Relaxed structures from a DFT study of a vacancy of Si in free-standing monolayer MoSi2N4

They can include metastable forms and reference structures, such as a clean host or a free molecule. Learned potentials proposed many of the starting structures, and made any amorphous part.

A slab (Mo36N144Si71, charge +2), relaxed in r2SCAN+rVV10:
251
Lattice="17.3378 0 0 -8.6689 15.015 0 0 0 23" pbc="T T F"
N 1.446 0.835 7.934
N 4.338 0.834 7.948
N 15.891 0.834 7.941
N 0.001 3.337 7.934
N 2.895 3.34 7.937
N 1.447 5.843 7.948
N 7.227 0.834 7.957
N 10.115 0.834 7.961
N 13.002 0.832 7.96
N 5.785 3.339 7.952
N 8.674 3.338 7.958
N 11.561 3.336 7.964
N 14.447 3.335 7.952
N -1.445 5.838 7.959
N 4.339 5.843 7.952
N 7.23 5.843 7.957
N 10.118 5.841 7.964
N 13.005 5.838 7.968
N -2.892 8.34 7.969
N -0.001 8.341 7.962
N 2.891 8.344 7.957
N 5.783 8.346 7.958
N 8.673 8.345 7.964
N 11.559 8.342 7.97
N -4.337 10.844 7.969
N -1.448 10.843 7.965
N 1.443 10.844 7.961
N 4.335 10.846 7.961
N 7.225 10.847 7.964
N 10.113 10.846 7.968
N -5.781 13.347 7.959
N -2.891 13.346 7.962
N -0.001 13.346 7.961
N 2.889 13.346 7.964
N 5.777 13.347 7.96
N 8.667 13.346 7.951
Si 0 1.669 8.42
Si 2.891 1.67 8.411
Si 5.782 1.67 8.432
Si 8.671 1.669 8.438
Si 11.559 1.667 8.444
Si 14.449 1.666 8.427
Si -1.443 4.167 8.422
Si 1.447 4.171 8.411
Si 4.339 4.174 8.427
Si 7.23 4.174 8.435
Si 10.117 4.172 8.442
Si 13.005 4.169 8.445
Si -2.889 6.671 8.448
Si 0.001 6.672 8.438
Si 2.892 6.675 8.432
Si 5.784 6.677 8.435
Si 8.674 6.676 8.442
Si 11.561 6.674 8.449
Si -1.446 9.174 8.445
Si 1.444 9.176 8.44
Si 4.336 9.178 8.438
Si 7.227 9.179 8.442
Si 10.115 9.178 8.449
Si -5.781 11.68 8.448
Si -2.892 11.678 8.445
Si -0.002 11.677 8.443
Si 2.888 11.678 8.443
Si 5.779 11.68 8.444
Si 8.668 11.681 8.445
Si -7.227 14.185 8.422
Si -4.335 14.183 8.438
Si -1.445 14.181 8.44
Si 1.444 14.18 8.443
Si 4.333 14.18 8.446
Si 7.222 14.183 8.427
Si -4.335 9.176 8.451
N -0.001 1.668 10.159
N 2.884 1.682 10.155
N 5.779 1.671 10.175
N 8.669 1.669 10.181
N 11.562 1.668 10.187
N 14.457 1.675 10.172
N -1.447 4.146 10.167
N 1.454 4.16 10.155
N 4.339 4.174 10.171
N 7.231 4.175 10.177
N 10.121 4.174 10.185
N 13.011 4.167 10.19
N -2.885 6.664 10.192
N 0.001 6.659 10.181
N 2.892 6.672 10.175
N 5.786 6.678 10.177
N 8.678 6.679 10.185
N 11.567 6.675 10.193
N -4.334 9.176 10.195
N -1.447 9.17 10.188
N 1.443 9.171 10.182
N 4.335 9.176 10.181
N 7.23 9.181 10.185
N 10.119 9.182 10.193
N -5.785 11.687 10.192
N -2.895 11.68 10.188
N -0.005 11.676 10.185
N 2.887 11.677 10.185
N 5.78 11.682 10.187
N 8.669 11.687 10.19
N -7.247 14.192 10.167
N -4.346 14.189 10.181
N -1.45 14.182 10.182
N 1.442 14.18 10.185
N 4.337 14.183 10.189
N 7.234 14.185 10.172
Mo 2.869 0.018 11.411
Mo 5.772 0.006 11.417
Mo 8.664 0.001 11.421
Mo 14.461 0.008 11.428
Mo 17.327 0.016 11.4
Mo 1.444 2.502 11.386
Mo 4.335 2.507 11.412
Mo 7.225 2.506 11.417
Mo 10.114 2.504 11.421
Mo 13.009 2.499 11.43
Mo 15.901 2.485 11.4
Mo -2.879 4.992 11.429
Mo 0.005 4.978 11.411
Mo 2.894 5.004 11.412
Mo 5.786 5.009 11.413
Mo 8.676 5.009 11.421
Mo 11.567 5.003 11.429
Mo -4.327 7.506 11.435
Mo -1.44 7.496 11.425
Mo 1.446 7.499 11.417
Mo 4.337 7.507 11.417
Mo 7.231 7.512 11.421
Mo 10.122 7.513 11.43
Mo -5.778 10.017 11.435
Mo -2.889 10.01 11.429
Mo -0.003 10.005 11.423
Mo 2.888 10.005 11.421
Mo 5.781 10.01 11.421
Mo 8.671 10.019 11.429
Mo -7.231 12.528 11.429
Mo -4.343 12.522 11.425
Mo -1.45 12.513 11.423
Mo 1.441 12.511 11.423
Mo 4.332 12.513 11.424
Mo 7.223 12.52 11.43
Mo 2.889 15.013 11.424
N 2.858 1.69 12.64
N -1.409 4.108 12.649
N 1.448 4.133 12.64
N 4.344 4.177 12.649
N -7.261 14.243 12.649
N 5.773 1.674 12.655
N 8.663 1.671 12.658
N 11.553 1.669 12.657
N 14.484 1.661 12.667
N 7.229 4.175 12.656
N 10.118 4.171 12.662
N 13.013 4.163 12.667
N 0.006 6.649 12.653
N -2.873 6.657 12.67
N 2.891 6.666 12.655
N 5.785 6.676 12.656
N 8.675 6.677 12.663
N 11.568 6.673 12.671
N -4.33 9.179 12.673
N -1.443 9.168 12.663
N 1.443 9.166 12.659
N 4.334 9.17 12.658
N 7.226 9.179 12.662
N 10.118 9.184 12.671
N -5.786 11.701 12.67
N -2.895 11.684 12.663
N -0.006 11.675 12.661
N 2.884 11.674 12.66
N 5.777 11.673 12.657
N 8.666 11.691 12.667
N -4.352 14.199 12.653
N -1.455 14.184 12.659
N 1.438 14.179 12.66
N 4.333 14.18 12.661
N 7.235 14.216 12.667
N 0.213 1.792 14.309
Si 14.463 1.615 14.448
Si 2.894 1.729 14.38
Si 5.774 1.679 14.398
Si 8.659 1.669 14.401
Si 11.544 1.662 14.404
Si -1.411 4.049 14.383
Si 1.499 4.145 14.38
Si 13.019 4.15 14.414
Si 4.374 4.194 14.389
Si 7.241 4.178 14.398
Si 10.123 4.171 14.406
Si -2.866 6.629 14.416
Si 0.005 6.634 14.394
Si 2.896 6.663 14.398
Si 5.794 6.684 14.398
Si 8.681 6.68 14.407
Si 11.571 6.67 14.415
Si -4.333 9.177 14.417
Si -1.448 9.16 14.406
Si 1.436 9.16 14.402
Si 4.33 9.168 14.401
Si 7.229 9.184 14.406
Si 10.117 9.189 14.415
Si -5.807 11.721 14.416
Si -2.906 11.684 14.406
Si -0.014 11.671 14.404
Si 2.878 11.669 14.406
Si 5.766 11.669 14.404
Si 8.658 11.702 14.414
Si -4.366 14.205 14.393
Si -1.463 14.182 14.402
Si 1.43 14.175 14.406
Si 4.323 14.174 14.412
Si 7.185 14.221 14.448
Si -7.313 14.271 14.383
N 1.335 1.033 14.815
N 0.117 3.143 14.815
N 7.209 0.837 14.88
N 10.094 0.83 14.88
N 12.96 0.825 14.876
N 4.308 0.859 14.874
N 5.798 3.346 14.878
N 8.675 3.338 14.882
N 11.561 3.332 14.883
N 14.458 3.306 14.883
N 2.944 3.368 14.878
N -1.41 5.745 14.87
N 1.453 5.804 14.874
N 7.234 5.845 14.88
N 10.122 5.84 14.888
N 13.013 5.822 14.892
N 4.351 5.851 14.878
N -2.885 8.314 14.887
N -0.005 8.309 14.878
N 2.884 8.328 14.88
N 5.783 8.347 14.882
N 8.674 8.348 14.888
N 11.56 8.343 14.894
N -1.461 10.835 14.883
N 1.43 10.829 14.881
N 4.321 10.829 14.88
N 7.221 10.849 14.883
N -4.356 10.862 14.887
N 10.104 10.862 14.892
N -0.02 13.342 14.881
N 2.87 13.335 14.881
N 5.75 13.314 14.876
N -5.844 13.424 14.87
N -2.921 13.359 14.877
N 8.647 13.371 14.883
N 15.744 0.748 15.066

A slab (Mo36N144Si71, charge +2), relaxed in r2SCAN+rVV10:
251
Lattice="17.3378 0 0 -8.6689 15.015 0 0 0 23" pbc="T T F"
N 1.448 0.833 7.983
N 4.333 0.834 7.991
N 7.223 0.833 7.986
N 10.115 0.833 7.987
N 13.005 0.834 7.991
N 15.89 0.833 7.982
N 0 3.34 7.982
N 2.886 3.335 7.993
N 5.777 3.336 7.985
N 8.669 3.336 7.98
N 11.561 3.336 7.984
N 14.452 3.335 7.994
N -1.443 5.838 7.992
N 1.443 5.838 7.992
N 4.332 5.838 7.984
N 7.223 5.839 7.978
N 10.115 5.839 7.979
N 13.006 5.838 7.985
N -2.888 8.341 7.988
N 0 8.341 7.99
N 2.888 8.341 7.986
N 5.778 8.342 7.981
N 8.669 8.343 7.978
N 11.559 8.342 7.981
N -4.334 10.846 7.986
N -1.445 10.844 7.989
N 1.445 10.844 7.99
N 4.334 10.846 7.986
N 7.224 10.847 7.985
N 10.113 10.847 7.986
N -5.779 13.348 7.991
N -2.89 13.347 7.991
N 0 13.347 7.989
N 2.89 13.347 7.989
N 5.779 13.348 7.992
N 8.669 13.351 7.993
Si 0 1.668 8.453
Si 2.888 1.666 8.474
Si 5.778 1.668 8.467
Si 8.669 1.668 8.462
Si 11.56 1.668 8.467
Si 14.45 1.666 8.475
Si -1.442 4.171 8.476
Si 1.442 4.17 8.475
Si 4.331 4.169 8.467
Si 7.223 4.17 8.459
Si 10.115 4.17 8.459
Si 13.006 4.169 8.466
Si -2.888 6.672 8.468
Si 0 6.673 8.474
Si 2.888 6.673 8.467
Si 5.778 6.673 8.459
Si 8.669 6.674 8.455
Si 11.56 6.673 8.459
Si -4.334 9.176 8.463
Si -1.444 9.176 8.469
Si 1.445 9.176 8.469
Si 4.334 9.176 8.463
Si 7.224 9.177 8.459
Si 10.114 9.177 8.459
Si -5.779 11.68 8.468
Si -2.89 11.679 8.469
Si 0 11.679 8.469
Si 2.89 11.679 8.469
Si 5.779 11.68 8.467
Si 8.669 11.682 8.468
Si -7.223 14.183 8.475
Si -4.335 14.181 8.474
Si -1.445 14.181 8.468
Si 1.445 14.181 8.468
Si 4.334 14.181 8.473
Si 7.223 14.184 8.475
N -0.002 1.669 10.186
N 2.893 1.662 10.219
N 5.778 1.666 10.209
N 8.668 1.669 10.205
N 11.562 1.669 10.209
N 14.446 1.659 10.22
N -1.437 4.177 10.221
N 1.439 4.174 10.221
N 4.325 4.168 10.21
N 7.224 4.172 10.202
N 10.115 4.17 10.202
N 13.01 4.168 10.209
N -2.888 6.67 10.21
N -0.001 6.679 10.216
N 2.89 6.672 10.21
N 5.778 6.671 10.202
N 8.668 6.674 10.199
N 11.56 6.673 10.202
N -4.335 9.177 10.206
N -1.443 9.177 10.213
N 1.444 9.175 10.213
N 4.333 9.177 10.206
N 7.226 9.178 10.202
N 10.112 9.176 10.202
N -5.778 11.681 10.21
N -2.889 11.677 10.213
N -0.001 11.679 10.213
N 2.89 11.679 10.212
N 5.779 11.679 10.209
N 8.667 11.689 10.21
N -7.217 14.181 10.22
N -4.332 14.18 10.216
N -1.443 14.181 10.212
N 1.444 14.179 10.212
N 4.328 14.179 10.215
N 7.218 14.184 10.221
Mo 8.67 0.005 11.448
Mo 7.222 2.505 11.442
Mo 10.115 2.503 11.442
Mo 5.778 5.004 11.441
Mo 8.67 5.007 11.437
Mo 11.559 5.005 11.442
Mo -4.334 7.507 11.442
Mo 4.336 7.507 11.442
Mo 7.224 7.508 11.438
Mo 10.113 7.506 11.438
Mo -2.893 10.007 11.449
Mo 2.892 10.008 11.449
Mo 5.781 10.009 11.442
Mo 8.67 10.012 11.442
Mo 11.556 10.011 11.442
Mo 0.002 0.007 11.472
Mo 2.892 -0.001 11.463
Mo 5.78 -0.001 11.453
Mo 11.557 -0.001 11.453
Mo -1.44 2.499 11.472
Mo 1.44 2.497 11.471
Mo 4.336 2.5 11.454
Mo 13.003 2.502 11.453
Mo -2.889 5.006 11.454
Mo 0.002 5.009 11.464
Mo 2.887 5.008 11.454
Mo -1.445 7.509 11.453
Mo 1.444 7.507 11.453
Mo 0.001 10.009 11.452
Mo -7.221 12.513 11.455
Mo -4.333 12.513 11.453
Mo -1.446 12.514 11.452
Mo 1.446 12.512 11.451
Mo 4.334 12.514 11.453
Mo 7.219 12.513 11.454
Mo 5.776 15.012 11.463
N -0.005 1.67 12.563
N 2.899 1.659 12.696
N 5.787 1.671 12.683
N 8.668 1.674 12.679
N 11.553 1.673 12.683
N 14.44 1.655 12.695
N -1.436 4.184 12.696
N 1.437 4.18 12.696
N 4.334 4.172 12.684
N 7.227 4.175 12.675
N 10.112 4.173 12.675
N 13.002 4.172 12.685
N -2.897 6.676 12.684
N -0.001 6.68 12.696
N 2.898 6.678 12.684
N 5.782 6.672 12.675
N 8.668 6.674 12.674
N 11.556 6.674 12.676
N -4.339 9.175 12.68
N -1.445 9.177 12.688
N 1.446 9.175 12.688
N 4.337 9.175 12.68
N 7.227 9.174 12.675
N 10.112 9.172 12.676
N -5.777 11.671 12.684
N -2.89 11.676 12.688
N -0.001 11.679 12.689
N 2.891 11.678 12.688
N 5.779 11.669 12.684
N 8.667 11.679 12.685
N -7.211 14.177 12.696
N -4.331 14.18 12.695
N -1.442 14.182 12.688
N 1.443 14.18 12.688
N 4.328 14.179 12.696
N 7.212 14.181 12.696
Si 5.781 1.671 14.437
Si 8.669 1.67 14.429
Si 11.557 1.671 14.438
Si 4.322 4.164 14.439
Si 7.223 4.172 14.425
Si 10.115 4.172 14.425
Si 13.015 4.164 14.44
Si -2.893 6.673 14.438
Si 2.892 6.673 14.438
Si 5.779 6.672 14.425
Si 8.669 6.674 14.422
Si 11.558 6.672 14.426
Si -4.336 9.176 14.429
Si -1.444 9.172 14.44
Si 1.444 9.171 14.44
Si 4.336 9.176 14.43
Si 7.226 9.177 14.425
Si 10.112 9.177 14.426
Si -5.781 11.677 14.438
Si -2.893 11.681 14.44
Si 0 11.679 14.439
Si 2.893 11.681 14.44
Si 5.781 11.676 14.438
Si 8.669 11.693 14.44
Si -1.449 14.183 14.44
Si 1.449 14.182 14.44
Si 2.842 1.647 14.498
Si 14.494 1.647 14.497
Si -1.403 4.14 14.497
Si 1.403 4.14 14.497
Si 0 6.65 14.458
Si -7.23 14.235 14.499
Si -4.355 14.193 14.458
Si 4.354 14.192 14.458
Si 7.23 14.234 14.497
N 4.368 0.844 14.908
N 7.233 0.837 14.903
N 10.105 0.837 14.902
N 12.97 0.844 14.908
N 2.901 3.343 14.905
N 5.787 3.344 14.898
N 8.669 3.341 14.896
N 11.55 3.344 14.899
N 14.436 3.343 14.905
N 4.344 5.842 14.899
N 7.227 5.841 14.895
N 10.11 5.841 14.895
N 12.994 5.843 14.9
N -1.469 5.862 14.908
N 1.469 5.862 14.907
N -2.896 8.347 14.902
N 0 8.341 14.909
N 2.896 8.347 14.903
N 5.782 8.34 14.896
N 8.669 8.338 14.895
N 11.555 8.34 14.897
N -4.333 10.836 14.903
N -1.445 10.844 14.908
N 1.445 10.844 14.907
N 4.333 10.836 14.904
N 7.226 10.835 14.899
N 10.112 10.835 14.898
N -5.771 13.314 14.908
N -2.89 13.347 14.907
N 0 13.347 14.909
N 2.89 13.347 14.909
N 5.771 13.314 14.907
N 8.669 13.335 14.905
N 1.564 0.767 15.022
N 15.776 0.769 15.018
N 0 3.473 15.021

A slab (Mo36N144Si71, charge +1, net moment 1 μB), relaxed in r2SCAN+rVV10:
251
Lattice="17.3378 0 0 -8.6689 15.015 0 0 0 23" pbc="T T F"
N 4.343 0.831 7.945
N -5.772 13.34 7.945
N -2.873 13.337 7.949
N 1.441 0.836 7.997
N 7.242 0.828 7.951
N 10.135 0.832 7.98
N 13.028 0.837 8.013
N 15.915 0.838 8.043
N 0.008 3.316 8.043
N 2.893 3.339 7.967
N 5.788 3.337 7.95
N 8.682 3.333 7.966
N 11.575 3.332 7.99
N 14.462 3.328 8.017
N -1.435 5.816 8.013
N 1.448 5.827 7.989
N 4.338 5.842 7.955
N 7.23 5.838 7.958
N 10.124 5.833 7.969
N 13.015 5.827 7.99
N -2.877 8.324 7.98
N 0.008 8.325 7.988
N 2.892 8.337 7.97
N 5.781 8.341 7.957
N 8.673 8.337 7.958
N 11.568 8.332 7.966
N -4.32 10.831 7.951
N -1.43 10.831 7.97
N 1.456 10.838 7.976
N 4.34 10.844 7.97
N 7.223 10.84 7.955
N 10.118 10.836 7.95
N 0.019 13.341 7.97
N 2.908 13.348 7.988
N 8.669 13.343 7.967
N 5.791 13.35 7.989
Si 2.899 1.668 8.442
Si 5.794 1.666 8.429
Si 4.342 4.173 8.44
Si 7.234 4.169 8.445
Si 5.784 6.673 8.443
Si 8.676 6.669 8.449
Si 7.227 9.172 8.443
Si 10.12 9.168 8.445
Si -5.77 11.667 8.429
Si -2.877 11.668 8.444
Si 8.67 11.67 8.44
Si -7.219 14.173 8.442
Si -4.322 14.174 8.421
Si -1.43 14.175 8.444
Si 8.684 1.665 8.453
Si 11.576 1.667 8.484
Si 14.467 1.667 8.516
Si -1.434 4.154 8.516
Si 1.453 4.164 8.492
Si 10.125 4.167 8.463
Si 13.016 4.164 8.492
Si -2.88 6.659 8.484
Si 0.008 6.659 8.49
Si 2.894 6.669 8.46
Si 11.568 6.665 8.463
Si -4.324 9.164 8.453
Si -1.435 9.163 8.468
Si 1.451 9.169 8.466
Si 4.338 9.174 8.452
Si 0.012 11.672 8.46
Si 2.899 11.677 8.466
Si 5.785 11.677 8.46
Si 1.46 14.179 8.468
Si 4.35 14.181 8.49
Si 7.234 14.177 8.492
Si 0.015 1.659 8.564
N 2.909 1.669 10.175
N 5.808 1.665 10.165
N 8.683 1.665 10.192
N 11.575 1.668 10.221
N 1.447 4.165 10.229
N 4.345 4.188 10.176
N 7.236 4.171 10.184
N 10.125 4.168 10.201
N 13.019 4.162 10.231
N -2.881 6.659 10.221
N 0.002 6.654 10.228
N 2.888 6.674 10.198
N 5.784 6.676 10.182
N 8.676 6.669 10.187
N 11.567 6.665 10.201
N -4.324 9.165 10.192
N -1.439 9.165 10.206
N 1.445 9.171 10.205
N 4.333 9.177 10.191
N 7.224 9.17 10.182
N 10.119 9.165 10.184
N -5.763 11.655 10.165
N -2.879 11.669 10.184
N 0.007 11.674 10.199
N 2.893 11.681 10.205
N 5.778 11.679 10.198
N 8.659 11.661 10.176
N -7.215 14.163 10.175
N -4.312 14.168 10.161
N -1.432 14.176 10.184
N 1.457 14.181 10.206
N 4.352 14.189 10.228
N 7.23 14.182 10.229
N 0.027 1.653 10.325
N 14.485 1.682 10.259
N -1.438 4.132 10.259
Mo 8.674 -0.001 11.434
Mo 4.378 2.516 11.39
Mo 7.237 2.501 11.422
Mo 10.12 2.501 11.443
Mo 2.899 5.007 11.442
Mo 5.79 5.012 11.42
Mo 8.675 5.004 11.429
Mo 11.564 5.002 11.45
Mo -4.33 7.503 11.443
Mo 1.446 7.504 11.449
Mo 4.338 7.508 11.427
Mo 7.228 7.505 11.422
Mo 10.118 7.503 11.429
Mo -5.771 9.999 11.422
Mo -2.886 10.006 11.434
Mo 0.001 10.007 11.442
Mo 2.891 10.009 11.439
Mo 5.78 10.007 11.427
Mo 8.668 9.997 11.42
Mo -4.326 12.503 11.413
Mo -1.441 12.51 11.429
Mo 1.448 12.513 11.442
Mo 4.338 12.513 11.449
Mo 7.227 12.503 11.442
Mo 10.124 12.468 11.39
Mo -5.742 14.993 11.384
Mo -2.877 15.012 11.413
Mo 11.567 0 11.457
Mo 14.47 0.007 11.483
Mo -1.441 2.5 11.546
Mo 1.512 2.501 11.5
Mo 13.014 2.501 11.482
Mo -2.883 4.997 11.482
Mo 0.005 4.983 11.483
Mo -1.441 7.5 11.457
Mo -8.634 14.958 11.5
N 3.011 1.688 12.59
N -7.18 14.066 12.589
N -4.331 14.179 12.644
N 5.787 1.669 12.654
N 8.664 1.668 12.672
N 11.547 1.671 12.692
N 14.448 1.672 12.736
N -1.448 4.169 12.736
N 1.477 4.176 12.706
N 4.355 4.175 12.657
N 7.227 4.172 12.661
N 10.109 4.172 12.678
N 12.996 4.175 12.705
N -2.898 6.682 12.692
N 0.003 6.67 12.7
N 2.904 6.68 12.671
N 5.785 6.675 12.661
N 8.669 6.673 12.665
N 11.555 6.676 12.678
N -4.337 9.181 12.672
N -1.447 9.179 12.682
N 1.445 9.177 12.68
N 4.339 9.173 12.666
N 7.225 9.169 12.661
N 10.114 9.173 12.661
N -5.776 11.672 12.654
N -2.892 11.682 12.664
N -0.004 11.68 12.676
N 2.888 11.677 12.68
N 5.78 11.662 12.671
N 8.676 11.659 12.657
N -1.449 14.182 12.664
N 1.441 14.181 12.682
N 4.339 14.18 12.7
N 7.236 14.15 12.706
N 0.562 1.344 13.025
N 1.237 0.954 14.22
Si 2.833 1.745 14.298
Si -7.319 14.191 14.299
Si 5.735 1.68 14.401
Si 8.641 1.672 14.416
Si 11.54 1.672 14.443
Si 4.318 4.185 14.405
Si 7.213 4.174 14.404
Si 10.106 4.174 14.422
Si -2.903 6.688 14.443
Si 2.886 6.69 14.418
Si 5.776 6.677 14.404
Si 8.664 6.676 14.407
Si 11.552 6.678 14.422
Si -4.352 9.198 14.416
Si -1.458 9.186 14.428
Si 1.433 9.181 14.427
Si 4.328 9.179 14.41
Si 7.219 9.176 14.404
Si 10.106 9.184 14.404
Si -5.812 11.71 14.401
Si -2.913 11.698 14.408
Si -0.016 11.688 14.42
Si 2.879 11.686 14.427
Si 5.763 11.673 14.418
Si 8.649 11.685 14.405
Si -4.384 14.21 14.387
Si -1.473 14.191 14.408
Si 1.43 14.187 14.428
Si 14.495 1.64 14.547
Si -1.397 4.145 14.547
Si 1.367 4.181 14.506
Si 13.011 4.166 14.459
Si -0.013 6.665 14.46
Si 4.335 14.196 14.46
Si 7.176 14.243 14.506
N 7.182 0.844 14.889
N 10.076 0.84 14.905
N 12.946 0.843 14.926
N 4.251 0.863 14.863
N 5.765 3.345 14.884
N 8.652 3.341 14.895
N 11.538 3.346 14.913
N 14.429 3.348 14.946
N 2.883 3.356 14.878
N 7.219 5.842 14.887
N 10.102 5.846 14.898
N -1.482 5.884 14.926
N 1.468 5.895 14.913
N 4.337 5.851 14.887
N 12.985 5.852 14.913
N 5.776 8.343 14.887
N 8.664 8.345 14.887
N -2.914 8.371 14.905
N -0.013 8.359 14.908
N 2.889 8.359 14.896
N 11.546 8.354 14.895
N 4.319 10.835 14.896
N 7.215 10.836 14.887
N -4.364 10.876 14.889
N -1.469 10.864 14.898
N 1.428 10.854 14.903
N 10.1 10.853 14.884
N 2.868 13.349 14.908
N 5.742 13.299 14.913
N 8.649 13.342 14.878
N -5.846 13.404 14.863
N -2.934 13.372 14.88
N -0.029 13.357 14.898
N 15.754 0.749 15.055
N 0.004 3.499 15.055
